Relaxed surfaces of Mg2Ge3O8 (P4332)

Miller indices refer to the conventional cell with roughly a = 8.2 Å. A slab's termination, or an adsorbate's site, needn't be the most stable one. Unless it was free, the lattice is the bulk crystal's, which may come from another functional.

A (210) slab (36 Ge, 24 Mg and 96 O atoms), relaxed in r2SCAN with the first 58 atoms held:
156
Lattice="8.2496 0 0 0 18.4467 0 0 0 26.5971" pbc="T T F"
O 2.845 7.128 11.084
O 7.366 16.095 11.293
Mg 4.147 12.922 11.425
Mg 0.022 3.68 11.483
O 3.241 0.507 11.615
O 6.97 9.474 11.824
O 5.303 4.772 11.869
Ge 5.163 9.688 11.922
O 0.942 14.176 11.875
Ge 7.211 14.293 11.908
O 3.183 9.645 12.035
O 0.884 5.341 12.058
O 5.404 14.243 12.138
O 7.071 0.318 12.183
Mg 6.165 6.447 12.405
Mg 2.084 15.709 12.386
O 4.908 7.931 12.627
O 3.269 2.985 12.681
O 7.043 2.94 12.817
Ge 5.156 3.238 12.841
O 1.121 7.72 12.797
Ge 3.101 7.833 12.841
Ge 1.024 12.445 12.841
Ge 7.218 17.067 12.827
O 7.467 12.675 12.891
O 3.004 12.412 12.957
O 5.332 16.907 13.08
O 0.856 17.042 13.125
Mg 8.228 9.253 13.308
Mg 4.103 18.418 13.289
O 4.98 10.628 13.472
O 1.207 10.763 13.517
O 7.129 15.259 13.64
O 3.342 14.996 13.706
Ge 7.226 1.39 13.756
O 5.245 1.503 13.8
Ge 1.031 5.985 13.756
O 2.918 6.283 13.781
Ge 3.094 10.604 13.77
Ge 5.149 15.225 13.756
O 7.394 6.238 13.916
O 0.783 1.292 13.97
Mg 2.041 2.777 14.192
Mg 6.209 11.961 14.211
O 2.946 8.906 14.414
O 5.009 3.882 14.539
O 1.279 13.427 14.459
O 7.308 18.026 14.562
O 1.179 4.451 14.728
Ge 3.086 13.377 14.689
O 5.067 13.494 14.722
Ge 1.039 17.982 14.675
O 2.845 18.196 14.773
O 7.366 8.716 14.983
Mg 4.147 5.544 15.114
Mg 0.022 14.748 15.172
O 3.241 11.575 15.304
O 6.97 2.095 15.513
O 5.095 18.141 6.952
O 7.445 4.873 7.693
Mg 4.563 1.212 8
Ge 5.24 16.927 8.146
O 0.81 2.825 8.153
O 5.428 2.978 8.305
O 6.802 16.135 8.313
Ge 7.21 3.228 8.395
O 5.181 12.534 8.446
O 4.524 15.25 8.439
O 7.054 7.748 8.46
O 2.837 17.036 8.455
Mg 6.168 14.113 8.657
Mg 1.824 4.382 8.848
O 3.571 10.111 8.905
Ge 7.24 6.116 9.021
O 6.818 10.393 9.009
O 1.161 14.917 8.996
Ge 5.106 10.965 9.137
O 2.882 1.298 9.187
O 7.371 1.434 9.159
Ge 2.935 15.361 9.225
Ge 0.923 1.4 9.343
O 5.292 5.772 9.29
O 0.923 5.965 9.38
Mg 8.234 16.494 9.509
O 4.916 18.077 9.616
Mg 4.188 7.404 9.668
Ge 7.13 8.899 9.926
O 1.044 18.166 9.901
O 3.341 3.864 9.952
O 7.044 3.992 10.04
Ge 2.995 17.979 10.023
Ge 5.142 4.165 10.084
O 2.928 13.73 10.105
O 0.731 8.687 10.243
Ge 1.078 13.479 10.171
O 7.458 13.664 10.174
O 5.322 8.726 10.287
Mg 2.169 10.113 10.272
Mg 6.162 0.805 10.585
O 1.288 2.41 10.807
O 7.341 6.774 10.838
O 2.982 16.318 10.817
O 4.993 11.274 10.947
O 1.234 11.853 10.933
Ge 3.122 2.287 11.025
O 5.04 2.398 10.994
Ge 0.992 6.947 10.953
Ge 5.117 2.276 15.644
O 0.915 6.826 15.603
Ge 7.247 6.937 15.573
O 5.359 15.817 15.664
O 0.868 16.396 15.65
O 3.217 2.449 15.759
O 5.412 6.813 15.79
O 7.107 11.352 15.78
Mg 2.038 8.418 16.012
O 1.197 0.497 16.311
Mg 6.294 17.557 16.325
O 4.856 0.536 16.354
O 3.333 14.006 16.423
Ge 5.203 14.191 16.426
Ge 1.017 5.058 16.513
O 7.052 13.94 16.492
O 2.919 5.232 16.557
O 7.466 5.359 16.645
Ge 7.12 9.691 16.574
Ge 3.006 0.324 16.671
O 5.168 9.504 16.696
Mg 0.063 1.819 16.929
O 0.791 9.593 16.981
Mg 4.109 11.176 17.088
O 5.048 3.258 17.217
O 1.167 3.451 17.308
Ge 5.047 7.823 17.254
O 3.246 7.79 17.438
O 7.007 7.925 17.41
Ge 7.06 12.309 17.372
Ge 0.981 16.705 17.461
Ge 3.115 3.108 17.576
O 5.286 12.753 17.601
O 2.694 17.278 17.588
Mg 5.948 4.841 17.749
O 7.696 17.559 17.693
Mg 2.043 13.557 17.94
O 2.929 1.476 18.138
O 6.961 10.635 18.142
Ge 3.085 5.995 18.202
O 0.399 12.42 18.158
O 1.057 15.136 18.151
O 1.303 6.245 18.293
O 2.677 11.535 18.284
O 4.935 6.398 18.444
Ge 1.115 10.743 18.452
Mg 0.438 8.012 18.597
O 3.32 4.351 18.905
O 0.97 9.529 19.645
